Relaxed structures from a DFT study of the reaction O-H* + Zr(NMe2)4 → O-Zr(NMe2)3* + HNMe2 (first ligand exchange) on hydroxylated monoclinic ZrO2(001), with 7.5 bridging OH per nm²

They can include metastable forms and reference structures, such as a clean host or a free molecule. Learned potentials proposed many of the starting structures, and made any amorphous part.

A slab (C6H33N3O72Zr33), relaxed in r2SCAN+rVV10 with the first 36 atoms held:
147
Lattice="10.2553 0 0 0 10.4642 0 0 0 32.5" pbc="T T F"
H 3.344 1.965 6.001
H 8.471 1.965 6.001
H 3.344 7.197 6
H 8.47 7.197 6.002
O 3.894 1.322 6.456
O 9.021 1.323 6.457
O 3.893 6.554 6.456
O 9.021 6.554 6.456
H 0.603 0.282 6.557
H 5.73 0.278 6.562
H 0.602 5.511 6.561
H 5.73 5.51 6.561
O 4.349 3.903 6.783
O 9.478 3.904 6.783
O 4.349 9.136 6.783
O 9.477 9.136 6.783
O 1.222 0.825 7.076
O 6.349 0.824 7.077
O 1.222 6.057 7.077
O 6.349 6.056 7.077
Zr 3.026 5.014 7.702
Zr 8.153 5.014 7.702
Zr 3.026 10.246 7.702
Zr 8.154 10.246 7.702
Zr 5.121 2.435 7.93
Zr 10.249 2.435 7.93
Zr 5.122 7.667 7.93
Zr 10.249 7.667 7.93
O 1.74 3.493 8.247
O 6.868 3.492 8.246
O 1.74 8.725 8.247
O 6.868 8.724 8.246
O 3.649 1.244 9.036
O 8.777 1.244 9.037
O 3.649 6.476 9.036
O 8.777 6.476 9.037
O 4.072 3.925 9.34
O 9.195 3.926 9.345
O 4.068 9.157 9.334
O 9.197 9.155 9.335
O 0.864 1.636 9.839
O 5.985 1.646 9.845
O 0.86 6.868 9.843
O 5.986 6.876 9.854
Zr 2.498 2.8 10.237
Zr 7.617 2.809 10.247
Zr 2.496 8.028 10.234
Zr 7.628 8.032 10.24
Zr 4.757 0.224 10.669
Zr 9.885 0.224 10.671
Zr 4.774 5.449 10.686
Zr 9.882 5.457 10.678
O 1.313 4.286 10.989
O 6.454 4.295 11.005
O 1.303 9.504 10.995
O 6.443 9.519 10.981
O 3.186 1.335 11.62
O 8.313 1.34 11.626
O 3.193 6.57 11.629
O 8.313 6.566 11.64
O 3.66 3.875 11.922
O 8.791 3.888 11.941
O 3.653 9.116 11.91
O 8.787 9.098 11.917
O 0.396 0.926 12.552
O 5.528 0.92 12.557
O 5.523 6.142 12.599
O 0.405 6.16 12.569
Zr 2.088 4.989 12.864
Zr 7.249 5.007 12.929
Zr 2.078 10.223 12.87
Zr 7.221 10.22 12.863
Zr 4.354 2.412 13.303
Zr 9.464 2.426 13.311
Zr 9.453 7.635 13.326
Zr 4.341 7.669 13.29
O 0.894 3.534 13.662
O 6.033 3.534 13.667
O 0.864 8.776 13.713
O 5.998 8.784 13.666
O 2.782 1.277 14.199
O 7.886 1.297 14.213
O 2.752 6.532 14.223
O 7.905 6.546 14.252
O 3.222 3.974 14.505
O 3.201 9.208 14.489
O 8.335 9.214 14.481
O 8.379 4 14.571
O 10.228 1.697 15.263
O 5.075 1.767 15.319
O 5.022 7.041 15.321
O 10.208 6.984 15.38
Zr 1.667 2.786 15.584
Zr 6.861 2.79 15.586
Zr 1.711 8.004 15.585
Zr 6.842 7.994 15.598
Zr 3.803 0.225 15.839
Zr 8.924 0.208 15.834
Zr 3.846 5.453 15.785
Zr 9.011 5.443 16.101
O 5.644 4.473 16.326
O 0.518 9.662 16.405
O 5.618 9.666 16.414
O 0.55 4.268 16.451
H 6.273 5.124 16.722
O 2.499 1.348 16.782
O 7.598 1.299 16.775
O 2.412 6.432 16.813
O 7.432 6.497 16.778
H 1.134 10.25 16.878
H 6.25 10.257 16.867
O 8.07 9.105 17.031
O 7.992 3.83 17.122
O 3.071 3.92 17.133
O 2.941 9.074 17.055
H 3.576 3.2 17.524
H 3.512 8.476 17.545
H 8.62 8.486 17.517
H 8.375 3.12 17.642
H 9.97 2.425 18.144
H 0.189 7.925 18.063
Zr 1.478 4.983 18.279
N 9.752 5.935 18.426
H 4.43 6.487 18.456
H 0.809 1.223 18.826
C 9.916 7.338 18.817
C 0.289 2.17 19.039
H 8.935 7.798 19.015
H 7.814 5.701 19.252
N 1.23 3.223 19.363
H 8.834 4.259 19.371
C 8.839 5.344 19.419
C 4.053 6.566 19.483
N 2.767 5.936 19.615
H 4.027 7.637 19.744
H 0.219 7.443 19.758
H 2.718 1.845 19.944
H 9.835 1.981 19.86
H 4.811 6.101 20.133
C 2.189 2.73 20.333
H 9.142 5.628 20.436
H 2.931 3.493 20.569
C 2.277 6.032 20.977
H 1.316 5.515 21.084
H 1.699 2.423 21.27
H 2.129 7.078 21.287
H 2.971 5.574 21.7

A slab (C6H33N3O72Zr33), relaxed in r2SCAN+rVV10 with the first 36 atoms held:
147
Lattice="10.2553 0 0 0 10.4642 0 0 0 32.5" pbc="T T F"
H 3.344 1.965 6.001
H 8.471 1.965 6.001
H 3.344 7.197 6
H 8.47 7.197 6.002
O 3.894 1.322 6.456
O 9.021 1.323 6.457
O 3.894 6.554 6.456
O 9.021 6.554 6.456
H 0.603 0.282 6.557
H 5.73 0.278 6.562
H 0.602 5.511 6.561
H 5.73 5.51 6.561
O 4.349 3.903 6.783
O 9.478 3.904 6.783
O 4.349 9.136 6.783
O 9.477 9.136 6.783
O 1.222 0.825 7.076
O 6.349 0.824 7.078
O 1.222 6.057 7.077
O 6.349 6.056 7.077
Zr 3.026 5.014 7.702
Zr 8.153 5.014 7.702
Zr 3.026 10.246 7.702
Zr 8.154 10.246 7.702
Zr 5.121 2.435 7.93
Zr 10.249 2.435 7.93
Zr 5.122 7.667 7.93
Zr 10.249 7.667 7.93
O 1.74 3.493 8.247
O 6.868 3.492 8.246
O 1.74 8.725 8.247
O 6.868 8.724 8.246
O 3.649 1.244 9.036
O 8.777 1.244 9.037
O 3.649 6.476 9.036
O 8.777 6.476 9.036
O 4.073 3.925 9.34
O 9.194 3.926 9.345
O 4.069 9.157 9.334
O 9.197 9.155 9.335
O 0.862 1.639 9.842
O 5.985 1.646 9.846
O 0.858 6.871 9.847
O 5.986 6.875 9.853
Zr 2.498 2.801 10.237
Zr 7.617 2.808 10.246
Zr 2.497 8.028 10.234
Zr 7.627 8.032 10.24
Zr 4.756 0.224 10.669
Zr 9.885 0.223 10.67
Zr 4.773 5.448 10.686
Zr 9.882 5.457 10.679
O 1.315 4.292 10.984
O 6.453 4.293 11.006
O 1.308 9.507 10.989
O 6.444 9.52 10.981
O 3.186 1.336 11.619
O 8.312 1.34 11.625
O 3.192 6.57 11.632
O 8.312 6.568 11.639
O 3.661 3.876 11.921
O 8.789 3.887 11.941
O 3.655 9.113 11.909
O 8.787 9.1 11.917
O 0.393 0.916 12.553
O 5.527 0.92 12.56
O 5.525 6.142 12.596
O 0.399 6.154 12.577
Zr 2.086 4.987 12.865
Zr 7.249 5.004 12.926
Zr 2.081 10.222 12.867
Zr 7.22 10.221 12.864
Zr 4.352 2.415 13.304
Zr 9.463 2.42 13.308
Zr 9.457 7.644 13.324
Zr 4.339 7.664 13.291
O 0.902 3.514 13.643
O 6.033 3.539 13.674
O 0.874 8.77 13.703
O 6.002 8.775 13.662
O 2.778 1.276 14.197
O 7.883 1.3 14.211
O 2.748 6.53 14.229
O 7.914 6.538 14.254
O 3.22 3.973 14.503
O 3.204 9.206 14.488
O 8.334 9.22 14.483
O 8.39 3.989 14.576
O 10.212 1.703 15.269
O 5.062 1.779 15.316
O 5.025 7.026 15.32
O 10.198 7.018 15.383
Zr 1.66 2.781 15.577
Zr 6.86 2.777 15.589
Zr 1.714 8.007 15.588
Zr 6.835 7.999 15.599
Zr 3.801 0.225 15.836
Zr 8.909 0.212 15.846
Zr 3.836 5.446 15.794
Zr 9.01 5.453 16.058
O 0.572 4.318 16.382
O 5.634 4.469 16.369
O 0.516 9.662 16.398
O 5.616 9.666 16.405
H 6.278 5.176 16.636
O 7.506 1.242 16.75
O 2.492 1.343 16.778
O 2.415 6.436 16.826
O 7.416 6.488 16.77
H 6.253 10.299 16.802
H 1.13 10.26 16.863
O 8.077 9.092 17.035
O 8.054 3.811 17.068
O 3.062 3.905 17.129
O 2.942 9.079 17.056
H 3.564 3.178 17.511
H 3.519 8.48 17.539
H 8.658 8.464 17.469
H 7.665 3.91 17.94
H 0.187 7.9 18.058
H 9.665 2.553 18.162
Zr 1.442 4.948 18.254
N 9.728 5.919 18.424
H 4.346 6.575 18.55
H 0.549 1.24 18.552
C 9.904 7.322 18.813
C 0.098 2.176 18.922
H 8.93 7.796 19.005
N 1.124 3.151 19.243
H 7.788 5.691 19.252
H 8.846 4.25 19.408
C 8.817 5.339 19.42
H 2.575 1.674 19.642
N 2.7 5.867 19.644
C 3.943 6.588 19.568
H 9.76 1.91 19.812
H 0.211 7.421 19.752
H 3.833 7.644 19.869
C 2.115 2.555 20.118
H 4.714 6.152 20.223
H 2.905 3.27 20.355
H 9.104 5.645 20.435
C 2.2 5.839 21.005
H 1.667 2.216 21.064
H 1.266 5.267 21.065
H 1.997 6.851 21.389
H 2.912 5.364 21.699

A slab (C6H33N3O72Zr33), relaxed in r2SCAN+rVV10 with the first 36 atoms held:
147
Lattice="10.2553 0 0 0 10.4642 0 0 0 32.5" pbc="T T F"
H 3.344 1.965 6.001
H 8.471 1.965 6.001
H 3.344 7.197 6
H 8.47 7.197 6.002
O 3.894 1.322 6.456
O 9.021 1.323 6.457
O 3.893 6.554 6.456
O 9.021 6.554 6.456
H 0.603 0.282 6.557
H 5.73 0.278 6.562
H 0.602 5.511 6.561
H 5.73 5.51 6.561
O 4.349 3.903 6.783
O 9.478 3.904 6.783
O 4.349 9.136 6.783
O 9.477 9.136 6.783
O 1.222 0.825 7.076
O 6.349 0.824 7.077
O 1.222 6.057 7.077
O 6.349 6.056 7.077
Zr 3.026 5.014 7.702
Zr 8.153 5.014 7.702
Zr 3.026 10.246 7.702
Zr 8.154 10.246 7.702
Zr 5.121 2.435 7.93
Zr 10.249 2.435 7.93
Zr 5.122 7.667 7.93
Zr 10.249 7.667 7.93
O 1.74 3.493 8.247
O 6.868 3.492 8.246
O 1.74 8.725 8.247
O 6.868 8.724 8.246
O 3.649 1.244 9.036
O 8.777 1.244 9.037
O 3.649 6.476 9.036
O 8.777 6.476 9.037
O 4.067 3.922 9.345
O 9.197 3.927 9.343
O 4.071 9.158 9.326
O 9.197 9.155 9.336
O 0.867 1.63 9.837
O 5.985 1.648 9.845
O 0.864 6.86 9.836
O 5.984 6.875 9.857
Zr 2.495 2.799 10.246
Zr 7.621 2.805 10.244
Zr 2.496 8.03 10.228
Zr 7.629 8.03 10.243
Zr 4.759 0.223 10.666
Zr 9.882 0.225 10.674
Zr 4.768 5.444 10.684
Zr 9.883 5.461 10.679
O 1.301 4.273 11.007
O 6.453 4.289 11
O 1.292 9.496 11.003
O 6.451 9.528 10.972
O 3.182 1.331 11.631
O 8.309 1.337 11.626
O 3.192 6.569 11.62
O 8.314 6.563 11.64
O 3.65 3.868 11.943
O 8.791 3.883 11.937
O 3.654 9.113 11.875
O 8.792 9.099 11.923
O 0.404 0.956 12.547
O 5.519 0.909 12.568
O 5.521 6.13 12.587
O 0.422 6.191 12.557
Zr 2.085 4.989 12.875
Zr 7.237 4.999 12.908
Zr 2.091 10.242 12.857
Zr 7.221 10.22 12.861
Zr 4.343 2.39 13.346
Zr 9.465 2.43 13.317
Zr 9.472 7.645 13.34
Zr 4.34 7.67 13.262
O 6.026 8.747 13.631
O 6.011 3.541 13.675
O 0.856 3.589 13.721
O 0.843 8.843 13.749
O 2.735 1.276 14.24
O 7.882 1.305 14.212
O 2.774 6.527 14.21
O 7.917 6.535 14.247
O 3.239 9.213 14.411
O 3.208 3.961 14.535
O 8.358 4 14.548
O 8.327 9.214 14.488
O 10.208 1.718 15.3
O 5.052 1.785 15.336
O 5.045 7.024 15.296
O 10.22 6.964 15.388
Zr 1.655 2.79 15.633
Zr 6.826 2.773 15.591
Zr 6.834 8.002 15.581
Zr 1.749 8.091 15.577
Zr 8.898 0.21 15.843
Zr 3.874 5.448 15.756
Zr 3.736 0.153 15.899
Zr 8.974 5.434 16
O 5.628 9.687 16.341
O 5.652 4.481 16.36
O 0.392 9.619 16.498
O 0.511 4.291 16.588
H 6.295 5.143 16.719
O 7.559 1.283 16.781
O 2.497 1.432 16.829
O 2.431 6.439 16.774
O 7.463 6.479 16.769
H 6.244 10.317 16.767
O 2.846 9.114 16.919
O 8.024 9.097 17.043
H 1.066 10.14 16.967
O 8.026 3.82 17.1
O 3.04 4.008 17.202
H 8.676 8.486 17.393
H 8.559 3.132 17.506
H 3.563 3.288 17.571
Zr 1.444 5.262 18.173
H 2.789 7.789 18.487
H 10.145 8.039 18.523
H 4.345 5.957 18.641
N 9.778 5.963 18.724
H 8.465 7.595 18.947
H 2.659 2.231 19.015
C 9.522 7.342 19.098
H 7.849 5.222 19.196
N 2.717 7.154 19.294
H 9.167 4.06 19.422
C 8.891 5.111 19.514
C 4.057 6.577 19.493
H 4.817 7.357 19.615
N 1.828 4.008 19.788
C 2.543 2.763 19.96
H 9.731 7.511 20.165
H 1.458 8.544 20.245
H 3.536 2.911 20.418
H 4.052 5.938 20.378
C 2.369 7.989 20.453
H 1.986 2.09 20.631
H 8.96 5.38 20.578
H 3.168 8.705 20.672
H 0.945 5.51 20.982
C 1.468 4.555 21.083
H 2.213 7.365 21.334
H 0.804 3.877 21.64
H 2.356 4.727 21.715
